Relaxed structures: Au(001) on NbN(110) (rock salt structure)

The metal film is strained to fit the substrate, and the learned potential PET-MAD placed it. DFT then relaxed the substrate's upper half and the film's two nearest planes, with the rest of the film rigid.

The substrate's slab alone (36 N and 36 Nb atoms), relaxed in r2SCAN+rVV10:
72
Lattice="6.2269 0 0 0 13.2092 0 0 0 27.6199" pbc="T T F"
N 0 2.194 5.5
N 3.113 2.194 5.5
N 0 6.598 5.5
N 3.113 6.598 5.5
N 0 11.001 5.5
N 3.113 11.001 5.5
Nb 0 0.022 5.72
Nb 3.113 0.022 5.72
Nb 0 4.425 5.72
Nb 3.113 4.425 5.72
Nb 0 8.828 5.72
Nb 3.113 8.828 5.72
Nb 1.556 1.99 6.86
Nb 4.67 1.99 6.86
Nb 1.556 6.393 6.86
Nb 4.67 6.393 6.86
Nb 1.556 10.796 6.86
Nb 4.67 10.796 6.86
N 1.557 4.137 7.06
N 4.67 4.137 7.06
N 1.557 8.54 7.06
N 4.67 8.54 7.06
N 1.557 12.943 7.06
N 4.67 12.943 7.06
Nb 0 0 8.599
Nb 3.113 0 8.599
N 0 2.202 8.599
N 3.113 2.202 8.599
Nb 0 4.403 8.599
Nb 3.113 4.403 8.599
N 0 6.605 8.599
N 3.113 6.605 8.599
Nb 0 8.806 8.599
Nb 3.113 8.806 8.599
N 0 11.008 8.599
N 3.113 11.008 8.599
Nb 1.557 1.947 10.048
Nb 1.556 6.292 10.003
Nb 4.676 10.73 10.03
Nb 4.67 1.975 10.053
N 4.67 4.168 10.149
Nb 4.67 6.353 10.062
N 1.557 8.536 10.065
Nb 1.549 10.79 10.107
N 1.556 4.136 10.206
N 4.668 8.551 10.181
N 1.554 12.972 10.163
N 4.672 12.974 10.187
N 0.029 6.434 11.64
N 3.082 6.433 11.64
N 3.122 2.068 11.656
N 6.215 2.067 11.656
N 3.11 10.893 11.666
N 6.225 10.895 11.675
Nb 0.109 8.635 11.787
Nb 2.999 8.63 11.79
Nb 3.125 4.247 11.903
Nb 6.215 4.247 11.905
Nb 0.02 13.092 11.907
Nb 3.09 13.093 11.898
Nb 4.67 6.334 13.034
Nb 4.662 10.656 13.018
Nb 1.556 1.742 13.073
Nb 4.668 2.292 13.08
N 1.556 4.237 13.087
Nb 1.553 6.773 13.085
Nb 1.558 10.783 13.066
N 4.666 12.997 13.129
N 4.668 8.645 13.153
N 4.67 4.312 13.45
N 1.558 12.892 13.389
N 1.552 8.749 13.483

The substrate's slab alone (36 N and 36 Nb atoms), relaxed in r2SCAN+rVV10:
72
Lattice="6.2269 0 0 0 13.2092 0 0 0 27.6199" pbc="T T F"
N 0 2.194 5.5
N 3.113 2.194 5.5
N 0 6.598 5.5
N 3.113 6.598 5.5
N 0 11.001 5.5
N 3.113 11.001 5.5
Nb 0 0.022 5.72
Nb 3.113 0.022 5.72
Nb 0 4.425 5.72
Nb 3.113 4.425 5.72
Nb 0 8.828 5.72
Nb 3.113 8.828 5.72
Nb 1.556 1.99 6.86
Nb 4.67 1.99 6.86
Nb 1.556 6.393 6.86
Nb 4.67 6.393 6.86
Nb 1.556 10.796 6.86
Nb 4.67 10.796 6.86
N 1.557 4.137 7.06
N 4.67 4.137 7.06
N 1.557 8.54 7.06
N 4.67 8.54 7.06
N 1.557 12.943 7.06
N 4.67 12.943 7.06
Nb 0 0 8.599
Nb 3.113 0 8.599
N 0 2.202 8.599
N 3.113 2.202 8.599
Nb 0 4.403 8.599
Nb 3.113 4.403 8.599
N 0 6.605 8.599
N 3.113 6.605 8.599
Nb 0 8.806 8.599
Nb 3.113 8.806 8.599
N 0 11.008 8.599
N 3.113 11.008 8.599
Nb 1.557 1.981 10.059
Nb 4.669 1.981 10.059
Nb 1.557 6.384 10.059
Nb 4.669 6.385 10.059
Nb 1.557 10.788 10.059
Nb 4.669 10.788 10.059
N 1.556 4.185 10.172
N 4.67 4.185 10.172
N 1.556 8.588 10.172
N 4.67 8.588 10.172
N 1.556 12.991 10.172
N 4.67 12.991 10.172
N 0 1.856 11.654
N 3.113 1.855 11.655
N 0 6.259 11.654
N 3.113 6.258 11.655
N 0 10.662 11.654
N 3.113 10.661 11.655
Nb 0.001 4.099 11.923
Nb 3.114 4.098 11.923
Nb 0.001 8.502 11.923
Nb 3.114 8.502 11.923
Nb 0.001 12.905 11.923
Nb 3.114 12.905 11.923
Nb 1.557 2.112 13.024
Nb 4.671 2.112 13.024
Nb 1.557 6.516 13.024
Nb 4.671 6.515 13.024
Nb 1.557 10.919 13.024
Nb 4.671 10.919 13.024
N 1.557 4.307 13.283
N 4.671 4.307 13.283
N 1.557 8.71 13.283
N 4.671 8.71 13.283
N 1.557 13.113 13.283
N 4.671 13.113 13.283

The strained film alone (40 Au atoms), relaxed in r2SCAN+rVV10:
40
Lattice="6.2269 0 0 0 13.2092 0 0 0 27.6199" pbc="T T F"
Au 2.481 0.955 15.497
Au 4.972 2.276 15.497
Au 1.236 3.596 15.497
Au 3.727 4.917 15.497
Au 6.218 6.238 15.497
Au 2.481 7.559 15.497
Au 4.972 8.88 15.497
Au 1.236 10.201 15.497
Au 3.727 11.522 15.497
Au 6.218 12.843 15.497
Au 4.351 0.295 17.563
Au 0.615 1.616 17.563
Au 3.106 2.937 17.563
Au 5.596 4.257 17.563
Au 1.86 5.578 17.563
Au 4.351 6.899 17.563
Au 0.615 8.22 17.563
Au 3.106 9.541 17.563
Au 5.596 10.862 17.563
Au 1.86 12.183 17.563
Au 2.489 0.96 19.631
Au 4.98 2.281 19.631
Au 1.244 3.602 19.631
Au 3.734 4.923 19.631
Au 6.225 6.244 19.631
Au 2.489 7.565 19.631
Au 4.98 8.886 19.631
Au 1.244 10.207 19.631
Au 3.734 11.528 19.631
Au 6.225 12.848 19.631
Au 4.357 0.3 21.681
Au 0.621 1.621 21.681
Au 3.112 2.942 21.681
Au 5.602 4.262 21.681
Au 1.866 5.583 21.681
Au 4.357 6.904 21.681
Au 0.621 8.225 21.681
Au 3.112 9.546 21.681
Au 5.602 10.867 21.681
Au 1.866 12.188 21.681
